Relaxed structures: F-43m GaN(100) on Pmc21 ScAlN2(010) [wurtzite (10-10)]

6 cells of GaN(100) on 4 of ScAlN2(010), with [011] along [100]; the film is strained by +4.5% and +3.5% in the plane and −4.4% along its normal. The learned potential PET-MAD placed the film on the substrate, for up to three pairs of terminations. DFT then relaxed up to 6 Å on each side of the interface, with the rest of the substrate held and the rest of the film rigid, and the same atoms of each slab alone.

The strained slab of F-43m GaN(100) alone (54 Ga and 54 N atoms), relaxed in r2SCAN+rVV10:
108
Lattice="-6.6435 0 0 -3.3217 -9.8678 0 0 0 32" pbc="T T F"
Ga -3.312 -9.236 6.889
Ga -6.634 -5.947 6.889
Ga -3.312 -2.658 6.889
N -8.259 -9.236 7.402
N -5.009 -9.236 7.402
N -8.33 -5.947 7.402
N -4.937 -5.947 7.402
N -5.008 -2.658 7.402
N -1.615 -2.658 7.402
Ga -8.295 -7.591 8.483
Ga -4.973 -7.591 8.483
Ga -4.973 -4.302 8.483
Ga -1.651 -4.302 8.483
Ga -4.973 -1.013 8.483
Ga -1.651 -1.013 8.483
N -6.634 -7.601 9.564
N -3.312 -7.581 9.564
N -6.634 -4.293 9.565
N -3.312 -4.311 9.564
N -6.633 -1.022 9.565
N -3.312 -1.003 9.565
Ga -6.634 -9.236 10.638
Ga -3.312 -9.236 10.636
Ga -6.634 -5.947 10.636
Ga -3.312 -5.947 10.638
Ga -6.634 -2.658 10.638
Ga -3.312 -2.657 10.636
N -8.296 -9.236 11.7
N -4.971 -9.236 11.7
N -8.293 -5.947 11.7
N -4.975 -5.947 11.7
N -4.971 -2.657 11.7
N -1.653 -2.657 11.7
Ga -8.295 -7.591 12.773
Ga -4.973 -7.591 12.773
Ga -4.973 -4.302 12.773
Ga -1.651 -4.302 12.773
Ga -4.973 -1.013 12.773
Ga -1.651 -1.013 12.773
N -6.634 -7.591 13.843
N -3.312 -7.591 13.843
N -6.634 -4.302 13.843
N -3.312 -4.302 13.843
N -6.634 -1.013 13.843
N -3.312 -1.013 13.843
Ga -6.634 -9.236 14.923
Ga -3.312 -9.236 14.923
Ga -6.634 -5.947 14.923
Ga -3.312 -5.947 14.923
Ga -6.634 -2.658 14.923
Ga -3.312 -2.658 14.923
N -8.294 -9.236 15.993
N -4.973 -9.236 15.993
N -8.294 -5.947 15.993
N -4.973 -5.947 15.993
N -4.973 -2.657 15.993
N -1.651 -2.657 15.993
Ga -8.295 -7.591 17.072
Ga -4.973 -7.591 17.072
Ga -4.973 -4.302 17.072
Ga -1.651 -4.302 17.072
Ga -4.973 -1.013 17.072
Ga -1.651 -1.013 17.072
N -6.634 -7.591 18.142
N -3.312 -7.591 18.142
N -6.634 -4.302 18.142
N -3.312 -4.302 18.142
N -6.634 -1.013 18.142
N -3.312 -1.013 18.142
Ga -6.634 -9.236 19.222
Ga -3.312 -9.236 19.222
Ga -6.634 -5.947 19.222
Ga -3.312 -5.947 19.222
Ga -6.634 -2.658 19.222
Ga -3.312 -2.658 19.222
N -8.294 -9.236 20.292
N -4.973 -9.236 20.292
N -8.294 -5.947 20.292
N -4.973 -5.947 20.292
N -4.973 -2.657 20.292
N -1.651 -2.657 20.292
Ga -8.293 -7.591 21.364
Ga -4.971 -7.591 21.364
Ga -4.971 -4.302 21.364
Ga -1.65 -4.302 21.364
Ga -4.972 -1.013 21.364
Ga -1.65 -1.012 21.364
N -6.639 -7.591 22.429
N -3.305 -7.591 22.429
N -6.627 -4.302 22.429
N -3.317 -4.302 22.429
N -6.639 -1.013 22.429
N -3.305 -1.013 22.429
Ga -6.632 -9.235 23.517
Ga -3.31 -9.237 23.517
Ga -6.631 -5.948 23.517
Ga -3.311 -5.946 23.517
Ga -6.633 -2.657 23.517
Ga -3.31 -2.659 23.517
N -4.971 -9.28 24.582
N -8.294 -9.191 24.585
N -8.293 -5.991 24.582
N -4.972 -5.901 24.585
N -4.971 -2.702 24.582
N -1.651 -2.612 24.585
Ga -4.969 -7.591 25.094
Ga -1.647 -4.302 25.094
Ga -4.969 -1.013 25.094

The interface (32 Al, 54 Ga, 118 N and 32 Sc atoms), relaxed in r2SCAN+rVV10:
236
Lattice="-6.6435 0 0 -3.3217 -9.8678 0 0 0 56" pbc="T T F"
N -6.65 -7.006 6.993
N -3.328 -7.006 6.993
Sc -6.649 -4.965 6.968
Sc -3.327 -4.965 6.968
N -6.65 -2.072 6.993
N -3.328 -2.072 6.993
Sc -6.649 -0.031 6.968
Sc -3.327 -0.031 6.968
Al -8.311 -7.435 7.83
Al -4.989 -7.435 7.83
Al -4.989 -2.501 7.83
Al -1.668 -2.501 7.83
N -8.311 -9.357 7.975
N -4.989 -9.357 7.975
N -4.989 -4.423 7.975
N -1.667 -4.423 7.975
N -8.31 -6.898 9.645
N -4.988 -6.898 9.645
N -4.988 -1.964 9.645
N -1.666 -1.964 9.645
Al -8.309 -5.023 9.765
Al -4.988 -5.023 9.765
Al -4.988 -0.09 9.765
Al -1.666 -0.09 9.765
N -6.648 -9.559 10.67
N -3.326 -9.559 10.67
Sc -6.647 -7.395 10.717
Sc -3.325 -7.395 10.717
N -6.648 -4.625 10.67
N -3.326 -4.625 10.67
Sc -6.647 -2.461 10.717
Sc -3.325 -2.461 10.717
Sc -6.644 -9.865 12.786
Sc -3.322 -9.865 12.786
N -6.644 -7.093 12.834
N -3.322 -7.093 12.834
Sc -6.644 -4.931 12.786
Sc -3.322 -4.931 12.786
N -6.644 -2.159 12.834
N -3.322 -2.159 12.834
Al -8.304 -7.493 13.761
Al -4.983 -7.493 13.761
Al -4.983 -2.559 13.761
Al -1.661 -2.559 13.761
N -8.304 -9.371 13.88
N -4.983 -9.371 13.88
N -4.983 -4.437 13.88
N -1.661 -4.437 13.88
N -8.304 -6.904 15.532
N -4.983 -6.904 15.532
N -4.983 -1.97 15.532
N -1.661 -1.97 15.532
Al -8.304 -5.026 15.651
Al -4.983 -5.026 15.651
Al -4.983 -0.092 15.651
Al -1.661 -0.092 15.651
N -6.644 -9.56 16.578
N -3.322 -9.56 16.578
Sc -6.644 -7.398 16.626
Sc -3.322 -7.398 16.626
N -6.644 -4.626 16.578
N -3.322 -4.626 16.578
Sc -6.644 -2.464 16.626
Sc -3.322 -2.464 16.626
Sc -6.644 -9.865 18.702
Sc -3.322 -9.865 18.702
N -6.644 -7.093 18.75
N -3.322 -7.093 18.75
Sc -6.644 -4.931 18.702
Sc -3.322 -4.931 18.702
N -6.644 -2.159 18.75
N -3.322 -2.159 18.75
Al -8.304 -7.493 19.677
Al -4.983 -7.493 19.677
Al -4.983 -2.559 19.677
Al -1.661 -2.559 19.677
N -8.304 -9.371 19.796
N -4.983 -9.371 19.796
N -4.983 -4.437 19.796
N -1.661 -4.437 19.796
N -8.304 -6.904 21.448
N -4.983 -6.904 21.448
N -4.983 -1.97 21.448
N -1.661 -1.97 21.448
Al -8.304 -5.026 21.567
Al -4.983 -5.026 21.567
Al -4.983 -0.092 21.567
Al -1.661 -0.092 21.567
N -6.644 -9.56 22.494
N -3.322 -9.56 22.494
Sc -6.644 -7.398 22.542
Sc -3.322 -7.398 22.542
N -6.644 -4.626 22.494
N -3.322 -4.626 22.494
Sc -6.644 -2.464 22.542
Sc -3.322 -2.464 22.542
Sc -9.941 -9.831 24.629
Sc -6.642 -9.845 24.63
N -6.656 -7.1 24.64
Sc -6.626 -4.955 24.609
Sc -3.315 -4.94 24.625
N -6.617 -2.13 24.612
N -3.339 -2.15 24.641
N -3.315 -7.097 24.652
Al -1.633 -2.557 25.46
Al -8.306 -7.468 25.621
Al -4.991 -7.476 25.583
Al -5.01 -2.556 25.587
N -4.968 -9.353 25.711
N -4.974 -4.438 25.733
N -1.637 -4.427 25.696
N -8.285 -9.355 25.784
N -1.635 -1.937 27.158
N -5.076 -6.902 27.315
N -8.323 -6.819 27.35
N -5.049 -1.998 27.357
Al -8.221 -4.975 27.502
Al -5.068 -5.017 27.518
Al -4.981 -0.156 27.537
Al -1.641 -0.074 27.483
Sc -3.26 -2.516 28.181
N -6.563 -9.669 28.533
Sc -6.755 -7.489 28.543
Sc -3.393 -7.021 28.542
N -3.244 -4.689 28.53
N -6.616 -4.371 28.457
Sc -6.846 -2.248 28.487
N -6.639 -0.005 28.509
N -8.751 -7.923 29.914
N -5.54 -6.45 29.903
N -2.186 -2.269 29.919
Ga -6.096 -4.654 30.349
Ga -9.405 -9.703 30.378
Ga -2.766 -0.556 30.389
Ga -2.724 -3.974 30.48
Ga -5.811 -7.223 31.476
Ga -2.467 -7.13 31.465
N -7.615 -4.141 31.592
N -4.391 -3.989 31.566
N -4.389 -0.524 31.556
N -0.982 -0.361 31.58
N -4.133 -7.169 32.349
N -7.46 -7.2 32.387
Ga -1.003 -2.236 32.485
Ga -4.367 -2.251 32.583
Ga -7.569 -9.034 32.994
Ga -4.249 -5.345 32.998
Ga -4.219 -8.978 33.05
Ga -7.539 -5.39 33.068
N -2.637 -2.25 33.729
N -5.987 -2.25 33.764
N -9.205 -8.916 34.038
N -5.904 -8.914 34.013
N -5.879 -5.455 34.045
N -2.586 -5.454 34.017
Ga -5.918 -7.189 35.012
Ga -2.594 -7.185 35.01
Ga -5.921 -3.8 35.014
Ga -2.596 -3.799 34.999
Ga -5.923 -0.699 35.013
Ga -2.595 -0.7 34.998
N -7.578 -7.184 36.071
N -4.256 -7.184 36.071
N -7.578 -3.895 36.071
N -4.256 -3.895 36.071
N -4.256 -0.606 36.071
N -0.935 -0.606 36.071
Ga -7.578 -8.829 37.15
Ga -4.257 -8.829 37.15
Ga -7.578 -5.54 37.15
Ga -4.257 -5.54 37.15
Ga -4.257 -2.251 37.15
Ga -0.935 -2.251 37.15
N -9.239 -8.829 38.22
N -5.917 -8.829 38.22
N -5.917 -5.54 38.22
N -2.596 -5.54 38.22
N -5.917 -2.251 38.22
N -2.596 -2.251 38.22
Ga -5.918 -7.185 39.3
Ga -2.596 -7.185 39.3
Ga -5.918 -3.895 39.3
Ga -2.596 -3.895 39.3
Ga -5.918 -0.606 39.3
Ga -2.596 -0.606 39.3
N -7.578 -7.184 40.37
N -4.256 -7.184 40.37
N -7.578 -3.895 40.37
N -4.256 -3.895 40.37
N -4.256 -0.606 40.37
N -0.935 -0.606 40.37
Ga -7.578 -8.829 41.45
Ga -4.257 -8.829 41.45
Ga -7.578 -5.54 41.45
Ga -4.257 -5.54 41.45
Ga -4.257 -2.251 41.45
Ga -0.935 -2.251 41.45
N -9.239 -8.829 42.52
N -5.917 -8.829 42.52
N -5.917 -5.54 42.52
N -2.596 -5.54 42.52
N -5.917 -2.251 42.52
N -2.596 -2.251 42.52
Ga -5.918 -7.185 43.599
Ga -2.596 -7.185 43.599
Ga -5.918 -3.895 43.599
Ga -2.596 -3.895 43.599
Ga -5.918 -0.606 43.599
Ga -2.596 -0.606 43.599
N -7.579 -7.188 44.665
N -4.257 -7.182 44.685
N -7.579 -3.892 44.685
N -4.257 -3.899 44.665
N -4.257 -0.603 44.685
N -0.936 -0.61 44.665
Ga -4.257 -8.852 45.733
Ga -7.579 -8.807 45.746
Ga -7.579 -5.563 45.733
Ga -4.258 -5.517 45.746
Ga -4.257 -2.274 45.733
Ga -0.936 -2.228 45.746
N -9.25 -8.831 46.822
N -5.91 -8.831 46.82
N -5.928 -5.542 46.822
N -2.588 -5.542 46.82
N -5.91 -2.252 46.82
N -2.606 -2.253 46.822
Ga -5.611 -7.194 47.865
Ga -2.902 -7.194 47.863
Ga -6.224 -3.904 47.863
Ga -2.289 -3.905 47.865
Ga -5.611 -0.615 47.865
Ga -2.902 -0.615 47.863
N -4.256 -7.081 49.04
N -7.578 -3.792 49.04
N -4.256 -0.502 49.04

The strained slab of F-43m GaN(100) alone (54 Ga and 54 N atoms), relaxed in r2SCAN+rVV10:
108
Lattice="-6.6435 0 0 -3.3217 -9.8678 0 0 0 33.6" pbc="T T F"
N -9.287 -8.818 7.053
N -5.964 -5.528 7.054
N -2.637 -2.239 7.053
Ga -2.596 -7.478 8.238
Ga -5.917 -6.868 8.238
Ga -5.918 -4.189 8.238
Ga -2.595 -3.579 8.237
Ga -2.595 -0.899 8.238
Ga -5.918 -0.29 8.237
N -7.58 -7.177 9.286
N -4.258 -7.169 9.286
N -7.58 -3.88 9.287
N -4.258 -3.887 9.286
N -4.259 -0.591 9.286
N -0.937 -0.598 9.286
Ga -7.561 -8.818 10.367
Ga -4.279 -8.817 10.361
Ga -7.6 -5.529 10.362
Ga -4.24 -5.528 10.367
Ga -4.279 -2.239 10.361
Ga -0.918 -2.239 10.367
N -9.243 -8.817 11.427
N -5.919 -8.818 11.439
N -5.921 -5.528 11.428
N -2.597 -5.528 11.439
N -5.919 -2.239 11.439
N -2.6 -2.239 11.427
Ga -5.92 -7.166 12.504
Ga -2.598 -7.18 12.504
Ga -5.92 -3.89 12.504
Ga -2.598 -3.877 12.504
Ga -5.92 -0.587 12.504
Ga -2.598 -0.601 12.504
N -7.581 -7.173 13.568
N -4.259 -7.173 13.568
N -7.581 -3.884 13.568
N -4.259 -3.884 13.568
N -4.259 -0.594 13.568
N -0.938 -0.594 13.568
Ga -7.581 -8.818 14.647
Ga -4.26 -8.818 14.647
Ga -7.581 -5.528 14.647
Ga -4.26 -5.528 14.647
Ga -4.26 -2.239 14.647
Ga -0.938 -2.239 14.647
N -9.242 -8.818 15.717
N -5.92 -8.818 15.717
N -5.92 -5.528 15.717
N -2.598 -5.528 15.717
N -5.92 -2.239 15.717
N -2.598 -2.239 15.717
Ga -5.92 -7.173 16.797
Ga -2.599 -7.173 16.797
Ga -5.92 -3.884 16.797
Ga -2.599 -3.884 16.797
Ga -5.92 -0.595 16.797
Ga -2.599 -0.595 16.797
N -7.581 -7.173 17.867
N -4.259 -7.173 17.867
N -7.581 -3.884 17.867
N -4.259 -3.884 17.867
N -4.259 -0.594 17.867
N -0.938 -0.594 17.867
Ga -7.581 -8.818 18.947
Ga -4.26 -8.818 18.947
Ga -7.581 -5.528 18.947
Ga -4.26 -5.528 18.947
Ga -4.26 -2.239 18.947
Ga -0.938 -2.239 18.947
N -9.242 -8.818 20.017
N -5.92 -8.818 20.017
N -5.92 -5.528 20.017
N -2.598 -5.528 20.017
N -5.92 -2.239 20.017
N -2.598 -2.239 20.017
Ga -5.92 -7.173 21.096
Ga -2.599 -7.173 21.096
Ga -5.92 -3.884 21.096
Ga -2.599 -3.884 21.096
Ga -5.92 -0.595 21.096
Ga -2.599 -0.595 21.096
N -7.582 -7.177 22.162
N -4.26 -7.17 22.182
N -7.581 -3.881 22.182
N -4.26 -3.887 22.162
N -4.26 -0.592 22.182
N -0.939 -0.598 22.162
Ga -7.582 -8.795 23.243
Ga -4.26 -8.841 23.23
Ga -7.582 -5.552 23.23
Ga -4.261 -5.506 23.243
Ga -4.26 -2.262 23.23
Ga -0.939 -2.217 23.243
N -9.253 -8.82 24.319
N -5.913 -8.819 24.317
N -5.931 -5.531 24.319
N -2.591 -5.53 24.317
N -5.913 -2.241 24.317
N -2.609 -2.241 24.319
Ga -5.614 -7.182 25.362
Ga -2.905 -7.182 25.36
Ga -6.227 -3.893 25.36
Ga -2.292 -3.893 25.362
Ga -5.614 -0.604 25.362
Ga -2.905 -0.604 25.36
N -4.259 -7.069 26.537
N -7.581 -3.78 26.537
N -4.259 -0.491 26.537
